Relaxed structures from a DFT study of interstitial H in BN (F-43m)

They can include metastable forms, forms that only their symmetry keeps from distorting, and reference structures, such as a clean host or a free molecule. Many lattices were held, and may come from another functional. Learned potentials proposed many of the starting structures, and made any amorphous part.

A supercell with the defect (108 B, 1 H and 108 N atoms, net moment 1 μB), relaxed in HSE06:
217
Lattice="0 10.8294 0 -10.8294 0 0 0 0 10.8294" pbc="T T T"
B -3.589 0.02 0.006
B -5.413 1.807 0.001
B -1.802 1.808 0
B -3.612 7.224 0.004
B -1.803 9.026 0.001
B -5.357 9.082 0.033
B -7.215 10.827 0.004
H -6.739 7.7 0.48
N -9.924 0.899 0.902
N -6.312 0.906 0.907
N -2.695 0.915 0.905
N -8.124 2.704 0.901
N -4.512 2.711 0.903
N -0.906 2.704 0.902
N -9.949 4.49 0.898
N -6.322 4.513 0.898
N -2.711 4.515 0.902
N -8.175 6.264 0.886
N -4.519 6.332 0.906
N -0.906 6.316 0.901
N -9.926 8.117 0.898
N -2.704 8.127 0.907
N -8.107 9.92 0.906
N -0.899 9.928 0.903
N -4.468 9.971 0.916
N -6.132 8.307 1.087
B -5.399 0.025 1.821
B -1.796 0.006 1.808
B -10.827 1.804 1.805
B -7.219 1.807 1.806
B -3.603 1.814 1.808
B -9.029 3.605 1.802
B -5.416 3.613 1.804
B -1.806 3.612 1.805
B -7.223 5.415 1.794
B -3.612 5.42 1.805
B -0.005 5.41 1.802
B -9.024 7.217 1.794
B -1.803 7.221 1.806
B -10.826 9.024 1.804
B -3.585 9.041 1.821
B -9.02 10.827 1.805
B -5.357 7.253 1.862
B -7.187 9.082 1.862
N -8.12 0.905 2.71
N -4.502 0.917 2.717
N -0.897 0.905 2.709
N -9.927 2.706 2.707
N -6.316 2.711 2.708
N -2.705 2.713 2.709
N -8.122 4.513 2.703
N -4.513 4.517 2.706
N -0.904 4.512 2.707
N -9.926 6.317 2.703
N -6.313 6.332 2.7
N -2.705 6.319 2.71
N -8.107 8.126 2.7
N -0.899 8.123 2.708
N -9.923 9.926 2.706
N -2.693 9.937 2.717
N -4.468 8.136 2.752
N -6.303 9.971 2.752
B -10.825 0.001 3.611
B -7.214 0.02 3.63
B -3.601 0.009 3.618
B -9.024 1.806 3.609
B -5.411 1.814 3.616
B -1.801 1.809 3.612
B -7.22 3.612 3.607
B -3.609 3.615 3.611
B 0 3.61 3.608
B -9.024 5.416 3.605
B -5.414 5.42 3.607
B -1.804 5.415 3.609
B -10.827 7.219 3.607
B -7.215 7.224 3.607
B -3.59 7.226 3.63
B -9.02 9.025 3.607
B -5.399 9.041 3.634
B -1.796 9.028 3.616
N -9.925 0.902 4.512
N -6.314 0.915 4.524
N -2.702 0.907 4.517
N -8.122 2.708 4.51
N -4.51 2.713 4.515
N -0.901 2.708 4.512
N -9.928 4.512 4.507
N -6.317 4.515 4.509
N -2.707 4.514 4.512
N -8.121 6.319 4.508
N -4.509 6.319 4.515
N -0.902 6.317 4.51
N -9.924 8.122 4.509
N -6.312 8.127 4.516
N -2.695 8.125 4.524
N -8.12 9.93 4.515
N -4.502 9.937 4.527
N -0.897 9.929 4.515
B -9.024 0 5.415
B -5.411 0.006 5.424
B -1.801 0.002 5.418
B -7.219 1.808 5.417
B -3.608 1.809 5.418
B 0.001 1.804 5.414
B -9.026 3.607 5.409
B -5.415 3.612 5.414
B -1.806 3.61 5.414
B -7.221 5.414 5.41
B -3.61 5.415 5.415
B -0.003 5.413 5.409
B -9.025 7.218 5.41
B -5.413 7.221 5.416
B -1.802 7.22 5.417
B -10.827 9.025 5.414
B -7.219 9.026 5.416
B -3.603 9.028 5.424
N -8.122 0.9 6.317
N -4.51 0.905 6.322
N -0.901 0.902 6.318
N -9.929 2.704 6.314
N -6.318 2.704 6.314
N -2.707 2.708 6.318
N -8.126 4.506 6.308
N -4.512 4.512 6.316
N -0.906 4.511 6.314
N -9.933 6.314 6.308
N -6.318 6.316 6.314
N -2.709 6.317 6.317
N -8.124 8.121 6.314
N -4.512 8.123 6.32
N -0.906 8.122 6.314
N -9.927 9.927 6.316
N -6.316 9.928 6.32
N -2.705 9.929 6.322
B -3.609 0.001 7.224
B -9.026 1.8 7.217
B -5.415 1.804 7.221
B -1.806 1.804 7.22
B -7.222 3.598 7.207
B -3.612 3.61 7.219
B -0.004 3.606 7.215
B -9.033 5.406 7.204
B -5.418 5.41 7.214
B -1.81 5.413 7.217
B -7.225 7.214 7.212
B -3.612 7.219 7.221
B -0.012 7.217 7.207
B -9.029 9.022 7.214
B -5.416 9.024 7.222
B -1.806 9.025 7.221
B -7.22 10.827 7.221
B 0 10.828 7.219
N -9.928 0.898 8.121
N -6.317 0.899 8.124
N -2.707 0.902 8.124
N -8.126 2.698 8.116
N -4.512 2.706 8.122
N -0.906 2.704 8.12
N -9.934 4.505 8.114
N -6.321 4.49 8.1
N -2.712 4.512 8.121
N -8.135 6.304 8.097
N -4.517 6.317 8.123
N -0.912 6.314 8.116
N -9.949 8.118 8.1
N -6.322 8.117 8.122
N -2.711 8.122 8.124
N -8.122 9.923 8.123
N -4.513 9.926 8.126
N -0.904 9.927 8.122
B -1.804 0 9.025
B -7.221 1.8 9.023
B -3.61 1.806 9.025
B -0.003 1.8 9.022
B -9.033 3.595 9.016
B -5.418 3.605 9.02
B -1.81 3.607 9.022
B -7.231 5.376 8.986
B -3.614 5.416 9.025
B -0.015 5.406 9.016
B -9.063 7.208 8.986
B -5.426 7.217 9.025
B -1.809 7.218 9.023
B -7.223 9.014 9.025
B -3.612 9.025 9.029
B -0.005 9.022 9.02
B -9.024 10.825 9.025
B -5.414 10.827 9.029
N -8.121 0.898 9.928
N -4.509 0.905 9.929
N -0.902 0.9 9.927
N -9.933 2.698 9.923
N -6.318 2.704 9.925
N -2.709 2.708 9.927
N -8.135 4.487 9.914
N -4.517 4.513 9.926
N -0.912 4.506 9.923
N -9.952 6.304 9.914
N -6.333 6.264 9.873
N -2.712 6.319 9.928
N -8.175 8.106 9.873
N -4.519 8.126 9.941
N -0.906 8.121 9.925
N -9.926 9.923 9.926
N -6.313 9.92 9.941
N -2.705 9.93 9.929
B -7.494 6.945 10.554
B -9.025 1.8 10.828
B -7.225 3.602 10.823
B -3.612 3.612 10.828
B -0.012 3.598 10.826
B -9.063 5.377 10.818
B -5.426 5.415 10.826
B -1.809 5.414 10.828
B -0.008 7.214 10.823
B -9.024 9.014 10.826
B -10.827 10.827 10.828
